Relaxed structures from a DFT study of Ge on Si's site at the single Shockley stacking fault (3,1) on (0001) in SiC (P63mc); 4H polytype

They can include metastable forms, forms that only their symmetry keeps from distorting, and reference structures, such as a clean host or a free molecule. Many lattices were held, and may come from another functional. Learned potentials proposed many of the starting structures, and made any amorphous part.

A periodic cell with the fault and a point defect at one site (144 C, 1 Ge and 143 Si atoms), relaxed in r2SCAN:
288
Lattice="9.2277 -5.3276 0 0 10.6552 0 -1.538 -0.8879 30.2142" pbc="T T T"
Si 4.615 -2.663 0.003
Si 7.691 -2.663 0.004
Si 0.001 0 0.003
Si 3.077 0 0.002
Si 6.153 0 0.003
Si 1.539 2.664 0.003
Si 4.615 2.664 0.002
Si 7.692 2.664 0.003
Si 0.001 5.328 0.003
Si 3.077 5.328 0.003
Si 6.153 5.328 0.002
Si 1.539 7.992 0.004
C 4.615 -2.664 1.896
C 7.691 -2.664 1.897
C 0.001 0 1.896
C 3.077 0 1.895
C 6.153 0 1.896
C 1.539 2.664 1.896
C 4.616 2.664 1.895
C 7.691 2.664 1.896
C 0.001 5.328 1.896
C 3.077 5.328 1.896
C 6.153 5.328 1.896
C 1.539 7.991 1.897
Si 7.691 -4.44 2.519
Si 3.077 -1.776 2.519
Si 6.153 -1.776 2.519
Si 1.54 0.888 2.519
Si 4.615 0.888 2.519
Si 7.691 0.888 2.519
Si 0.002 3.552 2.519
Si 3.077 3.552 2.518
Si 6.153 3.552 2.519
Si 1.539 6.216 2.519
Si 4.615 6.216 2.519
Si 0.001 8.879 2.519
C 7.691 -4.44 4.406
C 3.077 -1.776 4.406
C 6.153 -1.776 4.406
C 1.539 0.888 4.406
C 4.615 0.888 4.405
C 7.691 0.888 4.405
C 0.001 3.552 4.406
C 3.077 3.552 4.405
C 6.153 3.552 4.405
C 1.539 6.215 4.406
C 4.615 6.216 4.406
C 0.001 8.879 4.406
Si 6.153 -3.552 5.036
Si 1.539 -0.888 5.036
Si 4.615 -0.888 5.036
Si 7.691 -0.888 5.036
Si 0.001 1.776 5.036
Si 3.077 1.776 5.036
Si 6.153 1.776 5.035
Si 1.539 4.44 5.036
Si 4.615 4.44 5.036
Si 7.69 4.44 5.036
Si 0.001 7.103 5.036
Si 3.077 7.104 5.036
C 6.152 -3.552 6.929
C 1.538 -0.888 6.929
C 4.614 -0.888 6.929
C 7.69 -0.888 6.929
C 0 1.775 6.929
C 3.076 1.775 6.929
C 6.152 1.775 6.928
C 1.538 4.439 6.929
C 4.614 4.439 6.928
C 7.69 4.439 6.929
C 0 7.103 6.929
C 3.076 7.103 6.928
Si 7.69 -4.44 7.552
Si 3.076 -1.776 7.552
Si 6.152 -1.776 7.552
Si 1.538 0.888 7.552
Si 4.614 0.888 7.552
Si 7.69 0.888 7.552
Si 0 3.551 7.552
Si 3.076 3.551 7.552
Si 6.152 3.551 7.552
Si 1.538 6.215 7.552
Si 4.614 6.215 7.551
Si 0 8.879 7.552
C 7.69 -4.44 9.439
C 3.076 -1.776 9.439
C 6.152 -1.777 9.439
C 1.538 0.887 9.439
C 4.614 0.887 9.439
C 7.69 0.887 9.438
C 0 3.551 9.439
C 3.076 3.551 9.439
C 6.151 3.551 9.438
C 1.538 6.215 9.438
C 4.614 6.215 9.438
C 0 8.879 9.439
Si 4.614 -2.664 10.069
Si 7.69 -2.664 10.069
Si 0 0 10.069
Si 3.076 -0.001 10.069
Si 6.152 -0.001 10.069
Si 1.538 2.663 10.069
Si 4.614 2.663 10.069
Si 7.689 2.663 10.068
Si 0 5.327 10.069
Si 3.076 5.327 10.069
Si 6.152 5.327 10.069
Si 1.538 7.991 10.069
C 4.614 -2.664 11.962
C 7.69 -2.664 11.962
C 0 0 11.962
C 3.076 0 11.963
C 6.152 0 11.963
C 1.539 2.663 11.963
C 4.614 2.663 11.963
C 7.69 2.663 11.962
C 0 5.327 11.962
C 3.076 5.327 11.962
C 6.152 5.327 11.961
C 1.538 7.991 11.962
Si 7.689 -4.44 12.585
Si 3.076 -1.776 12.585
Si 6.153 -1.777 12.585
Si 1.539 0.888 12.587
Si 4.614 0.888 12.587
Si 7.69 0.887 12.585
Si 0 3.551 12.586
Si 3.077 3.551 12.587
Si 6.152 3.552 12.585
Si 1.538 6.216 12.585
Si 4.614 6.216 12.585
Si 0 8.879 12.585
C 7.69 -4.44 14.472
C 3.076 -1.776 14.473
C 6.154 -1.776 14.472
C 1.539 0.888 14.475
C 4.615 0.888 14.475
C 7.691 0.887 14.472
C 0.001 3.552 14.474
C 3.077 3.551 14.475
C 6.152 3.552 14.473
C 1.538 6.217 14.472
C 4.614 6.217 14.472
C 0 8.879 14.472
Si 6.152 -3.552 15.098
Si 1.537 -0.889 15.097
Si 4.616 -0.889 15.097
Si 7.691 -0.888 15.099
Si -0.001 1.775 15.097
Si 3.077 1.776 15.104
Si 6.154 1.775 15.097
Si 1.539 4.442 15.097
Si 4.615 4.442 15.097
Si 7.69 4.44 15.099
Si 0 7.104 15.098
Si 3.076 7.104 15.099
C 6.152 -3.552 16.985
C 1.536 -0.891 16.983
C 4.617 -0.891 16.983
C 7.69 -0.888 16.988
C -0.004 1.775 16.983
C 3.076 1.776 16.997
C 6.156 1.775 16.983
C 1.537 4.444 16.983
C 4.615 4.443 16.983
C 7.69 4.44 16.988
C 0 7.103 16.985
C 3.076 7.103 16.988
Si 4.615 -2.666 17.618
Si 7.688 -2.664 17.617
Si 0.001 0 17.617
Si 3.076 -0.011 17.609
Si 6.151 0 17.617
Si 1.529 2.669 17.609
Si 4.624 2.669 17.61
Si 7.692 2.664 17.617
Si -0.001 5.329 17.618
Si 3.076 5.326 17.617
Si 6.153 5.329 17.617
Si 1.537 7.989 17.618
C 4.616 -2.674 19.512
C 7.68 -2.662 19.511
C 3.076 -0.065 19.491
C 0.003 0.002 19.512
C 6.149 0.001 19.512
C 1.483 2.695 19.491
C 4.669 2.695 19.492
C 7.699 2.666 19.512
C -0.007 5.334 19.512
C 3.076 5.323 19.512
C 6.159 5.334 19.512
C 1.535 7.981 19.511
Si 6.151 -3.552 20.142
Si 1.534 -0.903 20.141
Si 4.617 -0.902 20.141
Si 7.687 -0.887 20.141
Si -0.014 1.779 20.142
Si 6.166 1.779 20.142
Si 1.527 4.449 20.141
Si 4.624 4.449 20.142
Si 7.692 4.441 20.141
Si 0 7.103 20.143
Si 3.075 7.1 20.142
Ge 3.075 1.775 20.151
C 6.152 -3.552 22.037
C 1.539 -0.889 22.037
C 4.612 -0.889 22.037
C 7.689 -0.888 22.036
C 0 1.776 22.037
C 6.151 1.776 22.037
C 1.537 4.439 22.037
C 4.614 4.438 22.037
C 7.69 4.44 22.036
C 0 7.103 22.037
C 3.076 7.102 22.036
C 3.076 1.776 22.111
Si 4.613 -2.665 22.662
Si 7.689 -2.664 22.662
Si 0.001 0 22.661
Si 3.076 -0.008 22.678
Si 6.151 0 22.661
Si 1.531 2.667 22.678
Si 4.621 2.667 22.679
Si 7.69 2.664 22.662
Si -0.001 5.328 22.662
Si 3.076 5.326 22.661
Si 6.152 5.328 22.662
Si 1.538 7.99 22.662
C 4.614 -2.665 24.55
C 0 0 24.549
C 6.152 0 24.549
C 3.076 5.327 24.55
C 6.153 5.327 24.55
C 1.539 7.99 24.55
C 7.69 -2.664 24.55
C 3.076 -0.006 24.561
C 1.534 2.666 24.561
C 4.618 2.666 24.562
C 7.69 2.664 24.55
C 0 5.328 24.55
Si 7.69 -4.44 25.181
Si 3.076 -1.78 25.186
Si 6.152 -1.776 25.181
Si 1.537 0.887 25.185
Si 4.615 0.887 25.185
Si 7.69 0.888 25.181
Si -0.003 3.553 25.186
Si 3.076 3.553 25.185
Si 6.155 3.553 25.186
Si 1.538 6.215 25.181
Si 4.615 6.215 25.181
Si 0.001 8.879 25.181
C 7.691 -4.439 27.075
C 3.077 -1.778 27.078
C 6.152 -1.776 27.075
C 1.538 0.888 27.077
C 4.615 0.888 27.078
C 7.69 0.889 27.075
C -0.001 3.553 27.078
C 3.077 3.552 27.078
C 6.154 3.553 27.078
C 1.539 6.215 27.075
C 4.615 6.215 27.075
C 0.002 8.879 27.075
Si 4.615 -2.665 27.7
Si 7.69 -2.664 27.7
Si 0.001 0 27.699
Si 3.077 -0.001 27.7
Si 6.153 0 27.7
Si 1.538 2.664 27.7
Si 4.616 2.664 27.7
Si 7.692 2.664 27.7
Si 0.001 5.328 27.7
Si 3.077 5.328 27.699
Si 6.153 5.328 27.7
Si 1.539 7.991 27.7
C 4.616 -2.664 29.587
C 7.691 -2.664 29.587
C 0.001 0 29.587
C 3.077 0 29.587
C 6.153 0 29.587
C 1.539 2.664 29.587
C 4.616 2.664 29.587
C 7.692 2.664 29.587
C 0.001 5.328 29.587
C 3.077 5.328 29.587
C 6.154 5.328 29.587
C 1.539 7.991 29.587

A periodic cell with the fault and a point defect at one site (144 C, 1 Ge and 143 Si atoms), relaxed in r2SCAN:
288
Lattice="9.2277 -5.3276 0 0 10.6552 0 -1.538 -0.8879 30.2142" pbc="T T T"
Si 4.617 -2.665 -0.003
Si 6.156 0 -0.003
Si 7.69 2.663 -0.003
Si 0.001 5.33 -0.003
Si 3.078 5.33 -0.003
Si 6.151 5.328 -0.003
C 4.622 -2.67 1.892
C 7.694 -2.665 1.892
C -0.054 -0.032 1.871
C 3.132 -0.031 1.871
C 6.162 -0.002 1.892
C 1.539 2.728 1.871
C 4.613 2.663 1.892
C 7.684 2.658 1.892
C -0.001 5.337 1.892
C 3.08 5.337 1.892
C 6.144 5.326 1.892
C 1.539 7.995 1.892
Si 7.677 -4.442 2.516
Si 3.086 -1.786 2.516
Si 6.155 -1.777 2.517
Ge 1.539 0.889 2.522
Si 4.629 0.886 2.516
Si 7.691 0.889 2.517
Si -0.004 3.566 2.516
Si 3.082 3.566 2.516
Si 6.151 3.551 2.517
Si 1.539 6.219 2.517
Si 4.615 6.216 2.517
Si -0.008 8.869 2.516
C 7.691 -4.439 4.406
C 3.076 -1.775 4.406
C 6.152 -1.776 4.405
C 4.614 0.888 4.406
C 7.69 0.888 4.406
C 0 3.552 4.406
C 3.076 3.552 4.406
C 6.152 3.552 4.405
C 1.538 6.216 4.406
C 4.614 6.216 4.406
C 0.001 8.88 4.406
C 1.538 0.888 4.478
Si 6.152 -3.551 5.037
Si 4.614 -0.888 5.037
Si 7.69 -0.887 5.037
Si 6.152 1.776 5.037
Si 1.538 4.44 5.037
Si 4.614 4.44 5.038
Si 7.69 4.44 5.038
Si 0 7.103 5.037
Si 3.076 7.103 5.038
Si 1.538 -0.895 5.052
Si -0.006 1.78 5.052
Si 3.083 1.78 5.052
C 6.151 -3.551 6.931
C 1.537 -0.893 6.942
C 4.613 -0.888 6.932
C 7.689 -0.887 6.932
C -0.005 1.779 6.942
C 3.08 1.778 6.942
C 6.151 1.776 6.931
C 1.537 4.439 6.932
C 4.613 4.44 6.932
C 7.689 4.44 6.932
C -0.001 7.103 6.932
C 3.075 7.103 6.932
Si 7.687 -4.44 7.559
Si 3.076 -1.778 7.559
Si 6.151 -1.776 7.555
Si 1.537 0.888 7.558
Si 4.615 0.888 7.559
Si 7.689 0.888 7.555
Si -0.002 3.554 7.559
Si 3.076 3.554 7.559
Si 6.151 3.552 7.555
Si 1.537 6.215 7.555
Si 4.613 6.216 7.555
Si -0.002 8.878 7.559
C 7.688 -4.44 9.445
C 3.076 -1.776 9.445
C 6.151 -1.776 9.443
C 1.537 0.888 9.445
C 4.614 0.888 9.445
C 7.689 0.888 9.443
C -0.001 3.553 9.445
C 3.075 3.553 9.445
C 6.15 3.552 9.443
C 1.537 6.216 9.443
C 4.613 6.216 9.443
C -0.002 8.879 9.445
Si 4.614 -2.664 10.075
Si 7.689 -2.664 10.074
Si -0.001 0 10.075
Si 3.075 0 10.075
Si 6.152 0 10.075
Si 1.537 2.664 10.075
Si 4.613 2.664 10.075
Si 7.688 2.663 10.075
Si -0.001 5.329 10.075
Si 3.075 5.329 10.075
Si 6.15 5.327 10.075
Si 1.537 7.992 10.074
C 4.614 -2.664 11.968
C 7.689 -2.664 11.968
C -0.001 0 11.968
C 3.075 0 11.968
C 6.151 0 11.968
C 1.537 2.664 11.968
C 4.613 2.664 11.968
C 7.688 2.664 11.968
C -0.001 5.328 11.968
C 3.075 5.328 11.968
C 6.151 5.328 11.968
C 1.537 7.992 11.968
Si 7.689 -4.44 12.591
Si 3.075 -1.776 12.591
Si 6.151 -1.776 12.591
Si 1.537 0.888 12.591
Si 4.613 0.888 12.591
Si 7.689 0.888 12.591
Si -0.001 3.552 12.591
Si 3.075 3.552 12.591
Si 6.151 3.552 12.592
Si 1.537 6.216 12.591
Si 4.613 6.216 12.592
Si -0.001 8.879 12.591
C 7.689 -4.439 14.479
C 3.076 -1.775 14.479
C 6.152 -1.775 14.479
C 1.538 0.889 14.479
C 4.614 0.888 14.479
C 7.689 0.888 14.479
C 0 3.552 14.479
C 3.076 3.552 14.479
C 6.151 3.552 14.479
C 1.538 6.216 14.479
C 4.613 6.216 14.479
C 0 8.88 14.479
Si 6.152 -3.551 15.104
Si 1.538 -0.887 15.104
Si 4.614 -0.887 15.104
Si 7.689 -0.887 15.104
Si 0 1.776 15.104
Si 3.076 1.776 15.104
Si 6.151 1.776 15.104
Si 1.538 4.44 15.104
Si 4.613 4.44 15.104
Si 7.689 4.44 15.104
Si 0 7.104 15.104
Si 3.075 7.104 15.104
C 6.152 -3.551 16.992
C 1.538 -0.887 16.992
C 4.614 -0.887 16.992
C 7.69 -0.887 16.992
C 0 1.776 16.992
C 3.076 1.777 16.992
C 6.152 1.776 16.992
C 1.538 4.44 16.992
C 4.614 4.44 16.992
C 7.69 4.44 16.992
C 0 7.104 16.992
C 3.076 7.104 16.992
Si 4.614 -2.663 17.621
Si 7.69 -2.663 17.621
Si 0 0 17.621
Si 3.076 0.001 17.621
Si 6.152 0.001 17.621
Si 1.538 2.664 17.622
Si 4.614 2.665 17.621
Si 7.69 2.664 17.621
Si 0 5.328 17.621
Si 3.076 5.328 17.621
Si 6.152 5.328 17.621
Si 1.538 7.992 17.621
C 4.614 -2.664 19.514
C 7.69 -2.664 19.514
C 0 0 19.514
C 3.076 0 19.514
C 6.152 0 19.514
C 1.538 2.664 19.514
C 4.614 2.664 19.514
C 7.69 2.664 19.513
C 0 5.328 19.513
C 3.076 5.328 19.513
C 6.152 5.328 19.514
C 1.538 7.992 19.514
Si 6.152 -3.552 20.142
Si 1.538 -0.888 20.142
Si 4.614 -0.888 20.142
Si 7.69 -0.888 20.142
Si 0 1.776 20.143
Si 3.076 1.776 20.142
Si 6.152 1.776 20.142
Si 1.538 4.44 20.142
Si 4.614 4.44 20.142
Si 7.69 4.44 20.142
Si 0 7.104 20.142
Si 3.076 7.104 20.142
C 6.152 -3.552 22.034
C 1.538 -0.888 22.035
C 4.613 -0.888 22.034
C 7.69 -0.888 22.034
C 0 1.776 22.035
C 3.076 1.776 22.035
C 6.152 1.776 22.034
C 1.538 4.439 22.034
C 4.614 4.44 22.034
C 7.69 4.439 22.035
C 0 7.103 22.035
C 3.076 7.103 22.034
Si 4.614 -2.664 22.658
Si 7.69 -2.664 22.659
Si 0 0 22.659
Si 3.076 0 22.659
Si 6.152 0 22.658
Si 1.538 2.664 22.659
Si 4.614 2.664 22.658
Si 7.69 2.664 22.659
Si 0 5.327 22.658
Si 3.076 5.327 22.658
Si 6.152 5.327 22.658
Si 1.538 7.991 22.659
C 4.614 -2.664 24.544
C 7.69 -2.664 24.546
C 0 0 24.546
C 3.076 0 24.546
C 6.152 0 24.544
C 1.538 2.664 24.546
C 4.614 2.664 24.544
C 7.69 2.664 24.546
C 0 5.327 24.544
C 3.076 5.328 24.544
C 6.152 5.328 24.545
C 1.538 7.991 24.545
Si 7.69 -4.44 25.176
Si 3.076 -1.776 25.175
Si 6.151 -1.776 25.175
Si 1.538 0.888 25.177
Si 4.614 0.888 25.175
Si 7.69 0.887 25.175
Si 0 3.552 25.175
Si 3.077 3.552 25.175
Si 6.152 3.552 25.175
Si 1.538 6.215 25.175
Si 4.614 6.216 25.175
Si 0 8.879 25.177
C 7.691 -4.44 27.071
C 3.077 -1.776 27.069
C 6.151 -1.775 27.068
C 1.539 0.888 27.071
C 4.616 0.889 27.067
C 7.691 0.887 27.068
C 0.001 3.552 27.069
C 3.078 3.553 27.068
C 6.153 3.552 27.069
C 1.539 6.214 27.067
C 4.614 6.217 27.067
C 0.001 8.88 27.071
Si 4.615 -2.663 27.692
Si 7.689 -2.662 27.69
Si 0.001 0 27.697
Si 3.079 0.001 27.69
Si 6.153 0 27.692
Si 1.541 2.666 27.69
Si 4.615 2.664 27.692
Si 7.69 2.662 27.69
Si 0.001 5.327 27.693
Si 3.077 5.328 27.692
Si 6.151 5.329 27.691
Si 1.54 7.989 27.69
C 4.616 -2.663 29.581
C 7.689 -2.66 29.576
C 0.002 0 29.591
C 3.082 0.002 29.576
C 6.154 0.001 29.579
C 1.543 2.668 29.576
C 4.615 2.665 29.581
C 7.69 2.66 29.576
C 0.002 5.328 29.581
C 3.078 5.328 29.579
C 6.149 5.329 29.576
C 1.541 7.988 29.576
Si 6.154 -3.551 30.211
Si 1.55 -0.893 30.202
Si 0.002 1.788 30.202
Si 3.077 1.776 30.21
Si 7.682 4.434 30.202
Si 0.002 7.105 30.21

A periodic cell with the fault and a point defect at one site (144 C, 1 Ge and 143 Si atoms), relaxed in r2SCAN:
288
Lattice="9.2277 -5.3276 0 0 10.6552 0 -1.538 -0.8879 30.2142" pbc="T T T"
Si 4.61 -2.661 0
Si 7.679 -2.652 -0.001
Ge 0 0.001 0.002
Si 3.091 0.005 -0.001
Si 6.152 0.001 0
Si 1.548 2.676 -0.001
Si 4.617 2.667 0
Si 7.686 2.65 -0.001
Si 0 5.325 0
Si 3.076 5.329 -0.001
Si 6.138 5.333 -0.001
Si 1.541 7.978 -0.001
C 4.613 -2.662 1.895
C 7.689 -2.663 1.895
C 3.076 0.003 1.895
C 6.152 0.001 1.895
C 1.539 2.664 1.895
C 4.615 2.666 1.895
C 7.691 2.665 1.895
C 0 5.328 1.895
C 3.076 5.329 1.895
C 6.152 5.33 1.895
C 1.537 7.993 1.895
C 0 0.001 1.965
Si 7.684 -4.435 2.534
Si 3.075 -1.774 2.518
Si 6.151 -1.775 2.519
Si 1.544 0.893 2.534
Si 4.615 0.89 2.519
Si 7.69 0.888 2.52
Si 0 3.552 2.519
Si 3.077 3.553 2.519
Si 6.153 3.553 2.518
Si 1.538 6.216 2.519
Si 4.613 6.217 2.519
Si 0 8.874 2.534
C 7.686 -4.436 4.417
C 3.076 -1.774 4.407
C 6.151 -1.775 4.407
C 1.543 0.892 4.418
C 4.615 0.89 4.408
C 7.691 0.888 4.408
C 0.001 3.552 4.407
C 3.077 3.553 4.407
C 6.153 3.553 4.407
C 1.538 6.216 4.408
C 4.614 6.217 4.407
C 0 8.876 4.418
Si 6.149 -3.549 5.043
Si 1.539 -0.887 5.042
Si 4.614 -0.886 5.038
Si 7.69 -0.888 5.038
Si 0 1.777 5.042
Si 3.079 1.778 5.043
Si 6.153 1.777 5.038
Si 1.539 4.44 5.038
Si 4.615 4.441 5.038
Si 7.689 4.44 5.042
Si 0 7.101 5.043
Si 3.076 7.105 5.038
C 6.15 -3.55 6.935
C 1.538 -0.888 6.934
C 4.614 -0.887 6.932
C 7.69 -0.888 6.932
C 0 1.777 6.934
C 3.078 1.777 6.935
C 6.152 1.776 6.932
C 1.538 4.44 6.932
C 4.614 4.441 6.932
C 7.69 4.44 6.934
C 0 7.102 6.935
C 3.076 7.104 6.932
Si 7.689 -4.439 7.556
Si 3.076 -1.775 7.556
Si 6.151 -1.775 7.556
Si 1.539 0.889 7.557
Si 4.615 0.888 7.556
Si 7.69 0.888 7.556
Si 0 3.552 7.556
Si 3.077 3.553 7.556
Si 6.152 3.552 7.556
Si 1.538 6.215 7.556
Si 4.613 6.216 7.556
Si 0 8.879 7.556
C 7.69 -4.439 9.443
C 3.077 -1.776 9.443
C 6.153 -1.775 9.443
C 1.539 0.888 9.443
C 4.615 0.888 9.443
C 7.69 0.888 9.443
C 0.001 3.552 9.443
C 3.077 3.552 9.443
C 6.152 3.552 9.443
C 1.539 6.216 9.443
C 4.614 6.216 9.443
C 0.001 8.879 9.443
Si 4.615 -2.664 10.073
Si 7.691 -2.663 10.073
Si 0.001 0 10.073
Si 3.077 0 10.073
Si 6.153 0 10.074
Si 1.539 2.664 10.073
Si 4.615 2.664 10.073
Si 7.69 2.664 10.073
Si 0.001 5.328 10.073
Si 3.077 5.328 10.074
Si 6.153 5.328 10.073
Si 1.539 7.992 10.073
C 4.616 -2.663 11.966
C 7.691 -2.664 11.967
C 0.001 0 11.967
C 3.077 0 11.967
C 6.153 0 11.967
C 1.539 2.664 11.967
C 4.615 2.664 11.967
C 7.691 2.664 11.966
C 0.002 5.328 11.966
C 3.077 5.328 11.967
C 6.153 5.328 11.966
C 1.54 7.992 11.966
Si 7.691 -4.439 12.59
Si 3.078 -1.776 12.59
Si 6.153 -1.776 12.59
Si 1.539 0.888 12.59
Si 4.615 0.888 12.59
Si 7.691 0.888 12.59
Si 0.002 3.552 12.59
Si 3.077 3.552 12.59
Si 6.153 3.552 12.59
Si 1.54 6.216 12.59
Si 4.615 6.216 12.59
Si 0.002 8.879 12.59
C 7.692 -4.439 14.478
C 3.078 -1.775 14.478
C 6.154 -1.775 14.478
C 1.54 0.888 14.478
C 4.616 0.888 14.478
C 7.692 0.888 14.478
C 0.002 3.552 14.477
C 3.078 3.552 14.478
C 6.154 3.552 14.478
C 1.54 6.216 14.478
C 4.616 6.216 14.477
C 0.002 8.88 14.477
Si 6.154 -3.551 15.103
Si 1.54 -0.888 15.103
Si 4.616 -0.888 15.103
Si 7.692 -0.888 15.103
Si 0.002 1.776 15.102
Si 3.078 1.776 15.103
Si 6.154 1.776 15.102
Si 1.54 4.44 15.103
Si 4.616 4.44 15.103
Si 7.692 4.44 15.103
Si 0.002 7.104 15.103
Si 3.078 7.104 15.103
C 6.153 -3.552 16.99
C 1.539 -0.888 16.99
C 4.615 -0.888 16.99
C 7.691 -0.888 16.99
C 0.001 1.776 16.99
C 3.077 1.776 16.99
C 6.153 1.776 16.99
C 1.539 4.44 16.99
C 4.615 4.44 16.99
C 7.691 4.44 16.99
C 0.002 7.104 16.99
C 3.078 7.104 16.99
Si 4.615 -2.664 17.62
Si 7.691 -2.664 17.62
Si 0.001 0 17.62
Si 3.077 0 17.62
Si 6.153 0 17.62
Si 1.539 2.664 17.62
Si 4.615 2.664 17.62
Si 7.691 2.664 17.62
Si 0.001 5.328 17.62
Si 3.077 5.328 17.62
Si 6.153 5.328 17.62
Si 1.54 7.992 17.62
C 4.615 -2.664 19.512
C 7.69 -2.664 19.512
C 0 0 19.512
C 3.077 0 19.512
C 6.152 0 19.512
C 1.538 2.664 19.512
C 4.615 2.664 19.512
C 7.69 2.664 19.512
C 0.001 5.328 19.512
C 3.077 5.328 19.512
C 6.152 5.328 19.512
C 1.539 7.991 19.512
Si 6.152 -3.552 20.141
Si 1.538 -0.888 20.141
Si 4.614 -0.888 20.14
Si 7.69 -0.888 20.141
Si 0 1.776 20.141
Si 3.076 1.776 20.141
Si 6.152 1.776 20.141
Si 1.538 4.44 20.14
Si 4.614 4.44 20.141
Si 7.69 4.44 20.141
Si 0.001 7.104 20.141
Si 3.077 7.103 20.141
C 6.151 -3.552 22.034
C 1.538 -0.888 22.033
C 4.613 -0.888 22.032
C 7.689 -0.888 22.033
C 0 1.776 22.034
C 3.076 1.776 22.033
C 6.151 1.776 22.034
C 1.537 4.44 22.032
C 4.613 4.44 22.033
C 7.689 4.44 22.034
C -0.001 7.103 22.034
C 3.075 7.103 22.033
Si 4.613 -2.663 22.657
Si 7.689 -2.664 22.658
Si 0 0 22.658
Si 3.076 0 22.657
Si 6.151 0 22.657
Si 1.538 2.664 22.657
Si 4.613 2.664 22.658
Si 7.689 2.664 22.658
Si 0 5.327 22.657
Si 3.075 5.327 22.657
Si 6.151 5.328 22.658
Si 1.537 7.991 22.658
C 4.612 -2.662 24.543
C 7.689 -2.664 24.545
C 0 0.001 24.545
C 3.076 0 24.543
C 6.15 -0.001 24.543
C 1.538 2.665 24.543
C 4.613 2.664 24.545
C 7.689 2.663 24.545
C 0 5.327 24.543
C 3.074 5.328 24.543
C 6.15 5.328 24.545
C 1.537 7.992 24.545
Si 7.689 -4.439 25.176
Si 3.074 -1.775 25.175
Si 6.151 -1.776 25.175
Si 1.54 0.89 25.172
Si 4.614 0.888 25.176
Si 7.689 0.884 25.172
Si 0 3.551 25.176
Si 3.076 3.553 25.175
Si 6.151 3.552 25.176
Si 1.536 6.216 25.176
Si 4.61 6.218 25.172
Si -0.001 8.879 25.176
C 7.689 -4.44 27.071
C 3.073 -1.773 27.07
C 6.151 -1.778 27.07
C 1.544 0.893 27.062
C 4.616 0.889 27.07
C 7.689 0.881 27.062
C 0 3.55 27.07
C 3.077 3.554 27.07
C 6.152 3.553 27.07
C 1.535 6.216 27.07
C 4.606 6.22 27.062
C -0.002 8.88 27.071
Si 4.61 -2.661 27.693
Si 7.689 -2.665 27.695
Si 0.009 0.006 27.683
Si 3.078 0.003 27.693
Si 6.152 -0.002 27.693
Si 1.54 2.666 27.693
Si 4.614 2.665 27.695
Si 7.689 2.654 27.683
Si -0.001 5.325 27.693
Si 3.073 5.33 27.693
Si 6.142 5.334 27.683
Si 1.536 7.993 27.695
C 4.606 -2.656 29.582
C 7.689 -2.666 29.584
C 0.056 0.034 29.559
C 3.085 0.005 29.582
C 6.15 -0.009 29.582
C 7.689 2.6 29.559
C 1.545 2.671 29.582
C 4.616 2.667 29.584
C 0.002 5.319 29.582
C 3.066 5.332 29.582
C 6.095 5.361 29.559
C 1.534 7.994 29.584
